Relaxed structures from a DFT study of interstitial He at the single Shockley stacking fault (4,2) on (0001) in SiC (P63mc)

They can include metastable forms and reference structures, such as a clean host or a free molecule. Learned potentials proposed many of the starting structures, and made any amorphous part.

A guest at one site (C144HeSi144), relaxed in r2SCAN:
289
Lattice="9.2357 -5.3322 0 0 10.6644 0 -1.5393 -0.8887 30.214" pbc="T T T"
Si 7.696 -2.665 -0.002
Si 6.164 -0.001 0.001
Si 9.234 0.007 0.001
Si 4.619 2.667 -0.002
Si 7.692 2.661 0.001
Si 3.081 5.339 0.001
Si 6.15 5.331 0.001
Si 1.539 7.997 -0.002
Si 4.623 7.993 0.001
He 1.539 0.889 0.837
C 4.62 -2.668 1.895
C 7.691 -2.663 1.894
C -0.025 -0.014 1.902
C 3.104 -0.014 1.902
C 6.16 0 1.895
C 1.54 2.696 1.902
C 4.623 2.67 1.894
C 7.694 2.664 1.895
C -0.001 5.336 1.895
C 3.079 5.336 1.895
C 6.154 5.332 1.895
C 1.539 7.993 1.894
Si 6.157 -3.556 2.521
Si 1.539 -0.901 2.526
Si 4.628 -0.894 2.529
Si 7.698 -0.887 2.521
Si -0.011 1.784 2.526
Si 3.089 1.784 2.526
Si 6.158 1.776 2.52
Si 4.617 4.445 2.52
Si 7.687 4.438 2.529
Si 1.539 4.455 2.529
Si -0.002 7.11 2.52
Si 3.08 7.111 2.521
C 6.158 -3.555 4.41
C 1.54 -0.89 4.412
C 4.623 -0.891 4.416
C 7.698 -0.888 4.41
C -0.001 1.778 4.412
C 3.08 1.778 4.412
C 6.157 1.777 4.41
C 1.539 4.449 4.415
C 4.617 4.444 4.41
C 7.692 4.441 4.415
C 0 7.111 4.41
C 3.079 7.111 4.41
Si 7.695 -4.445 5.038
Si 3.081 -1.777 5.038
Si 6.16 -1.779 5.039
Si 1.54 0.889 5.036
Si 4.619 0.888 5.038
Si 7.697 0.889 5.037
Si 0.001 3.557 5.038
Si 3.078 3.557 5.038
Si 6.155 3.554 5.039
Si 1.54 6.224 5.039
Si 4.618 6.221 5.037
Si -0.002 8.887 5.038
C 7.696 -4.443 6.926
C 3.079 -1.777 6.926
C 6.159 -1.778 6.927
C 1.54 0.889 6.924
C 4.618 0.889 6.926
C 7.697 0.889 6.925
C 0 3.556 6.926
C 3.079 3.556 6.926
C 6.156 3.554 6.927
C 1.54 6.223 6.927
C 4.618 6.221 6.925
C 0 8.887 6.926
Si 4.619 -2.666 7.557
Si 7.697 -2.666 7.558
Si 0 0 7.556
Si 3.079 0 7.556
Si 6.158 0 7.557
Si 1.54 2.667 7.556
Si 4.617 2.666 7.558
Si 7.696 2.666 7.557
Si 0 5.333 7.557
Si 3.079 5.333 7.557
Si 6.157 5.332 7.557
Si 1.54 7.999 7.558
C 0 0 9.45
C 3.079 0 9.45
C 1.54 2.666 9.45
C 4.618 -2.666 9.45
C 7.697 -2.666 9.451
C 6.158 0 9.45
C 4.618 2.666 9.451
C 7.697 2.666 9.45
C 0 5.333 9.45
C 3.079 5.333 9.45
C 6.157 5.333 9.45
C 1.54 7.999 9.451
Si 7.697 -4.443 10.075
Si 3.079 -1.777 10.075
Si 6.158 -1.777 10.075
Si 1.54 0.889 10.075
Si 4.618 0.889 10.075
Si 7.697 0.889 10.075
Si 0.001 3.555 10.075
Si 3.079 3.555 10.075
Si 6.157 3.555 10.075
Si 1.54 6.221 10.075
Si 4.618 6.221 10.075
Si 0 8.888 10.075
C 7.697 -4.443 11.963
C 3.079 -1.777 11.963
C 6.158 -1.777 11.963
C 1.54 0.889 11.962
C 4.618 0.889 11.963
C 7.697 0.889 11.963
C 0.001 3.555 11.963
C 3.079 3.555 11.963
C 6.157 3.555 11.963
C 1.54 6.221 11.963
C 4.618 6.221 11.963
C 0 8.887 11.963
Si 6.158 -3.554 12.589
Si 1.54 -0.888 12.589
Si 4.618 -0.888 12.59
Si 7.697 -0.888 12.589
Si 0 1.778 12.589
Si 3.079 1.778 12.589
Si 6.157 1.778 12.589
Si 1.54 4.444 12.59
Si 4.618 4.444 12.589
Si 7.697 4.444 12.59
Si 0 7.11 12.589
Si 3.079 7.11 12.589
C 6.158 -3.554 14.478
C 1.54 -0.888 14.478
C 4.618 -0.888 14.478
C 7.697 -0.888 14.478
C 0 1.778 14.478
C 3.079 1.778 14.478
C 6.158 1.778 14.478
C 1.54 4.444 14.478
C 4.618 4.444 14.478
C 7.697 4.444 14.478
C 0 7.11 14.478
C 3.079 7.11 14.478
Si 4.618 -2.666 15.104
Si 7.697 -2.666 15.104
Si 0 0 15.104
Si 3.079 0 15.104
Si 6.158 0 15.104
Si 1.54 2.666 15.104
Si 4.618 2.666 15.104
Si 7.697 2.666 15.104
Si 0 5.333 15.104
Si 3.079 5.333 15.104
Si 6.158 5.333 15.104
Si 1.54 7.999 15.104
C 4.618 -2.666 16.991
C 7.697 -2.666 16.991
C 0.001 0 16.991
C 3.079 0 16.991
C 6.158 0 16.991
C 1.54 2.667 16.991
C 4.618 2.667 16.991
C 7.697 2.667 16.991
C 0.001 5.333 16.991
C 3.079 5.333 16.991
C 6.158 5.333 16.991
C 1.54 7.999 16.991
Si 7.697 -4.443 17.623
Si 3.079 -1.777 17.623
Si 6.158 -1.777 17.623
Si 1.54 0.889 17.623
Si 4.618 0.889 17.623
Si 7.697 0.889 17.623
Si 0.001 3.555 17.623
Si 3.079 3.555 17.623
Si 6.158 3.555 17.623
Si 1.54 6.221 17.623
Si 4.618 6.221 17.623
Si 0.001 8.887 17.623
C 7.697 -4.443 19.516
C 3.079 -1.777 19.516
C 6.158 -1.777 19.516
C 1.54 0.889 19.516
C 4.618 0.889 19.516
C 7.697 0.889 19.516
C 0.001 3.555 19.516
C 3.079 3.555 19.516
C 6.158 3.555 19.516
C 1.54 6.221 19.516
C 4.618 6.221 19.516
C 0.001 8.887 19.516
Si 4.618 -2.666 20.14
Si 7.697 -2.666 20.14
Si 0.001 0 20.14
Si 3.079 0 20.14
Si 6.158 0 20.14
Si 1.54 2.667 20.14
Si 4.618 2.667 20.14
Si 7.697 2.667 20.14
Si 0.001 5.333 20.14
Si 3.079 5.333 20.14
Si 6.158 5.333 20.14
Si 1.54 7.999 20.14
C 4.618 -2.666 22.027
C 7.697 -2.666 22.027
C 0 0 22.028
C 3.079 0 22.027
C 6.158 0 22.027
C 1.54 2.667 22.027
C 4.618 2.666 22.027
C 7.697 2.667 22.027
C 0 5.333 22.027
C 3.079 5.333 22.027
C 6.158 5.332 22.027
C 1.54 7.999 22.027
Si 6.158 -3.555 22.659
Si 1.54 -0.888 22.659
Si 4.618 -0.888 22.659
Si 7.697 -0.888 22.659
Si 0 1.778 22.659
Si 3.079 1.778 22.659
Si 6.157 1.778 22.659
Si 1.54 4.444 22.659
Si 4.618 4.444 22.659
Si 7.697 4.444 22.659
Si 0 7.111 22.659
Si 3.079 7.11 22.659
C 6.158 -3.555 24.552
C 1.54 -0.888 24.553
C 4.619 -0.889 24.552
C 7.697 -0.888 24.552
C 0 1.778 24.553
C 3.078 1.777 24.552
C 6.157 1.778 24.552
C 1.539 4.444 24.552
C 4.618 4.444 24.552
C 7.697 4.444 24.553
C 0 7.111 24.551
C 3.079 7.11 24.552
Si 4.62 -2.667 25.176
Si 7.697 -2.665 25.177
Si 0 0 25.18
Si 3.079 0 25.177
Si 6.157 0 25.177
Si 1.539 2.667 25.177
Si 4.616 2.666 25.176
Si 7.696 2.667 25.177
Si 0 5.335 25.176
Si 3.079 5.333 25.177
Si 6.157 5.332 25.177
Si 1.54 7.999 25.177
C 4.622 -2.668 27.063
C 7.697 -2.664 27.065
C 0 0 27.068
C 3.08 -0.001 27.065
C 6.157 0 27.066
C 1.539 2.668 27.065
C 4.614 2.664 27.063
C 7.695 2.667 27.064
C 0 5.337 27.063
C 3.079 5.333 27.066
C 6.157 5.331 27.065
C 1.541 7.999 27.065
Si 7.695 -4.442 27.694
Si 3.084 -1.78 27.685
Si 6.159 -1.777 27.693
Si 1.541 0.89 27.694
Si 4.618 0.888 27.693
Si 7.696 0.89 27.693
Si 0 3.561 27.685
Si 3.077 3.556 27.693
Si 6.152 3.552 27.685
Si 1.541 6.223 27.693
Si 4.619 6.22 27.693
Si 0 8.886 27.694
C 7.691 -4.439 29.579
C 3.098 -1.788 29.572
C 6.16 -1.776 29.582
C 1.545 0.892 29.579
C 4.617 0.886 29.582
C 7.694 0.891 29.581
C 6.138 3.544 29.572
C 0 3.577 29.572
C 3.076 3.556 29.582
C 1.542 6.223 29.582
C 4.619 6.218 29.582
C 0 8.881 29.579
Si 1.578 -0.911 30.198
Si 0 1.822 30.198
Si 7.658 4.422 30.198

A guest at one site (C144HeSi144), relaxed in r2SCAN:
289
Lattice="9.2357 -5.3322 0 0 10.6644 0 -1.5393 -0.8887 30.214" pbc="T T T"
Si 4.618 -2.663 0
Si 7.697 -2.666 0.001
Si 3.075 -0.001 0.004
Si 6.162 -0.001 0.004
Si 1.536 2.663 0.004
Si 7.7 2.663 0.004
Si 0.003 5.331 0
Si 3.08 5.337 0.004
Si 6.157 5.337 0.004
Si 9.234 5.331 0
Si 1.54 7.999 0.001
Si 4.618 2.666 0.059
C 4.618 -2.666 1.896
C 7.697 -2.666 1.895
C 0.001 0 1.896
C 3.079 -0.001 1.899
C 6.158 -0.001 1.899
C 1.538 2.667 1.899
C 4.618 2.666 1.924
C 7.698 2.667 1.899
C 0 5.333 1.896
C 3.078 5.333 1.899
C 6.159 5.333 1.899
C 1.54 7.999 1.895
Si 6.158 -3.554 2.522
Si 1.539 -0.889 2.522
Si 4.618 -0.89 2.523
Si 7.697 -0.889 2.522
Si 0 1.777 2.522
Si 3.073 1.774 2.53
Si 6.163 1.774 2.53
Si 1.539 4.444 2.523
Si 7.698 4.444 2.523
Si 4.618 4.45 2.53
Si 0.001 7.11 2.522
Si 3.079 7.111 2.522
C 6.157 -3.554 4.41
C 1.539 -0.889 4.41
C 4.618 -0.889 4.411
C 7.697 -0.889 4.41
C 0 1.777 4.41
C 3.077 1.777 4.415
C 6.159 1.777 4.415
C 1.539 4.444 4.411
C 4.618 4.446 4.415
C 7.697 4.444 4.411
C 0.001 7.109 4.41
C 3.079 7.111 4.41
Si 7.696 -4.443 5.037
Si 3.079 -1.777 5.037
Si 6.158 -1.777 5.037
Si 1.538 0.888 5.039
Si 4.618 0.888 5.039
Si 7.698 0.888 5.039
Si 0 3.555 5.037
Si 3.078 3.555 5.039
Si 6.158 3.555 5.039
Si 1.54 6.221 5.037
Si 4.618 6.223 5.039
Si 0 8.887 5.037
C 7.696 -4.443 6.925
C 3.079 -1.777 6.925
C 6.158 -1.777 6.925
C 1.539 0.888 6.926
C 4.618 0.889 6.926
C 7.697 0.888 6.926
C 0 3.555 6.925
C 3.079 3.555 6.926
C 6.158 3.555 6.926
C 1.54 6.221 6.925
C 4.618 6.222 6.926
C 0 8.887 6.925
Si 4.618 -2.665 7.556
Si 7.697 -2.666 7.556
Si 0 0 7.556
Si 3.079 0 7.556
Si 6.158 0 7.556
Si 1.539 2.666 7.556
Si 4.618 2.666 7.556
Si 7.697 2.666 7.556
Si 0.001 5.332 7.556
Si 3.079 5.333 7.556
Si 6.157 5.333 7.556
Si 1.54 7.998 7.556
C 4.618 -2.666 9.449
C 7.697 -2.666 9.449
C 0 0 9.449
C 3.079 0 9.449
C 6.158 0 9.449
C 1.54 2.666 9.449
C 4.618 2.666 9.449
C 7.697 2.666 9.449
C 0.001 5.332 9.449
C 3.079 5.332 9.449
C 6.157 5.332 9.449
C 1.54 7.998 9.449
Si 7.697 -4.443 10.074
Si 3.079 -1.777 10.074
Si 6.158 -1.777 10.074
Si 1.54 0.889 10.074
Si 4.618 0.889 10.074
Si 7.697 0.889 10.074
Si 0 3.555 10.074
Si 3.079 3.555 10.074
Si 6.158 3.555 10.074
Si 1.54 6.221 10.074
Si 4.618 6.221 10.074
Si 0 8.887 10.074
C 7.697 -4.443 11.961
C 3.079 -1.777 11.961
C 6.158 -1.777 11.961
C 1.54 0.889 11.961
C 4.618 0.889 11.961
C 7.697 0.889 11.961
C 0 3.555 11.961
C 3.079 3.555 11.961
C 6.158 3.555 11.961
C 1.54 6.221 11.961
C 4.618 6.221 11.961
C 0 8.887 11.961
Si 6.158 -3.555 12.588
Si 1.54 -0.889 12.588
Si 4.618 -0.889 12.588
Si 7.697 -0.889 12.588
Si 0 1.777 12.588
Si 3.079 1.777 12.588
Si 6.158 1.778 12.588
Si 1.54 4.444 12.588
Si 4.618 4.444 12.588
Si 7.697 4.444 12.588
Si 0 7.11 12.588
Si 3.079 7.11 12.588
C 6.158 -3.555 14.476
C 1.54 -0.889 14.476
C 4.618 -0.889 14.476
C 7.697 -0.889 14.476
C 0.001 1.778 14.476
C 3.079 1.778 14.476
C 6.158 1.778 14.476
C 1.54 4.444 14.476
C 4.618 4.444 14.476
C 7.697 4.444 14.476
C 0.001 7.11 14.476
C 3.079 7.11 14.476
Si 4.618 -2.666 15.102
Si 7.697 -2.666 15.102
Si 0.001 0 15.102
Si 3.079 0 15.102
Si 6.158 0 15.102
Si 1.54 2.666 15.102
Si 4.618 2.666 15.102
Si 7.697 2.666 15.102
Si 0.001 5.332 15.102
Si 3.079 5.332 15.102
Si 6.158 5.332 15.102
Si 1.54 7.998 15.102
C 4.618 -2.666 16.989
C 7.697 -2.666 16.989
C 0.001 0 16.989
C 3.079 0 16.989
C 6.158 0 16.989
C 1.54 2.666 16.989
C 4.618 2.666 16.989
C 7.697 2.666 16.989
C 0.001 5.332 16.989
C 3.079 5.332 16.989
C 6.158 5.332 16.989
C 1.54 7.998 16.989
Si 7.697 -4.443 17.62
Si 3.079 -1.777 17.62
Si 6.158 -1.777 17.62
Si 1.54 0.889 17.62
Si 4.618 0.889 17.62
Si 7.697 0.889 17.62
Si 0.001 3.555 17.62
Si 3.079 3.555 17.62
Si 6.158 3.555 17.62
Si 1.54 6.221 17.62
Si 4.618 6.221 17.62
Si 0.001 8.887 17.62
C 7.697 -4.443 19.513
C 3.079 -1.777 19.513
C 6.158 -1.777 19.513
C 1.54 0.889 19.514
C 4.618 0.889 19.514
C 7.697 0.889 19.513
C 0.001 3.555 19.513
C 3.079 3.555 19.514
C 6.158 3.555 19.513
C 1.54 6.221 19.513
C 4.618 6.221 19.513
C 0 8.887 19.513
Si 4.619 -2.666 20.137
Si 7.697 -2.666 20.137
Si 0 0 20.137
Si 3.079 0 20.138
Si 6.158 0 20.137
Si 1.54 2.666 20.138
Si 4.618 2.666 20.138
Si 7.697 2.666 20.137
Si 0.001 5.333 20.137
Si 3.079 5.333 20.137
Si 6.158 5.333 20.137
Si 1.54 7.999 20.137
C 4.619 -2.666 22.024
C 7.697 -2.666 22.024
C 0 0 22.024
C 3.079 0 22.025
C 6.159 0 22.024
C 1.54 2.666 22.025
C 4.618 2.666 22.025
C 7.697 2.666 22.024
C 0.001 5.333 22.024
C 3.079 5.334 22.024
C 6.157 5.333 22.024
C 1.539 7.999 22.024
Si 6.158 -3.555 22.656
Si 1.539 -0.889 22.655
Si 4.619 -0.889 22.655
Si 7.699 -0.889 22.655
Si 0 1.777 22.655
Si 3.079 1.778 22.659
Si 6.158 1.777 22.655
Si 1.54 4.445 22.655
Si 4.618 4.445 22.655
Si 7.695 4.443 22.655
Si 0.001 7.11 22.656
Si 3.079 7.112 22.655
C 1.537 -0.889 24.548
C 4.621 -0.889 24.548
C 7.701 -0.891 24.548
C -0.001 1.775 24.548
C 6.159 1.775 24.548
C 1.541 4.446 24.548
C 4.617 4.446 24.548
C 7.692 4.441 24.548
C 3.079 7.115 24.548
C 6.158 -3.555 24.55
C 3.079 1.778 24.551
C 0.001 7.11 24.55
Si 4.62 -2.664 25.176
Si 7.698 -2.668 25.176
Si -0.005 -0.003 25.167
Si 3.079 -0.003 25.174
Si 6.164 -0.003 25.167
Si 1.537 2.668 25.174
Si 4.621 2.668 25.174
Si 7.696 2.664 25.176
Si 0.003 5.333 25.176
Si 3.079 5.339 25.167
Si 6.156 5.333 25.176
Si 1.538 8 25.176
C 4.621 -2.663 27.065
C 7.697 -2.67 27.065
C -0.023 -0.013 27.056
C 3.079 -0.013 27.056
C 6.181 -0.013 27.056
C 1.528 2.673 27.055
C 4.63 2.673 27.056
C 7.696 2.662 27.065
C 0.004 5.334 27.065
C 6.154 5.334 27.065
C 3.079 5.36 27.056
C 1.537 8.001 27.065
Si 7.687 -4.444 27.694
Si 3.079 -1.778 27.691
Si 6.163 -1.785 27.694
Si 1.493 0.862 27.674
Si 4.665 0.862 27.674
Si 7.706 0.888 27.694
Si -0.001 3.556 27.691
Si 3.079 3.609 27.674
Si 6.159 3.556 27.691
Si 1.536 6.23 27.694
Si 4.622 6.23 27.694
Si -0.005 8.88 27.694
He 3.079 1.778 28.327
C 7.694 -4.445 29.582
C 3.079 -1.776 29.583
C 6.16 -1.779 29.582
C 1.527 0.882 29.593
C 4.631 0.882 29.593
C 7.7 0.888 29.582
C 0.002 3.554 29.583
C 3.079 3.57 29.593
C 6.156 3.554 29.583
C 1.539 6.225 29.582
C 4.619 6.225 29.582
C -0.002 8.885 29.582
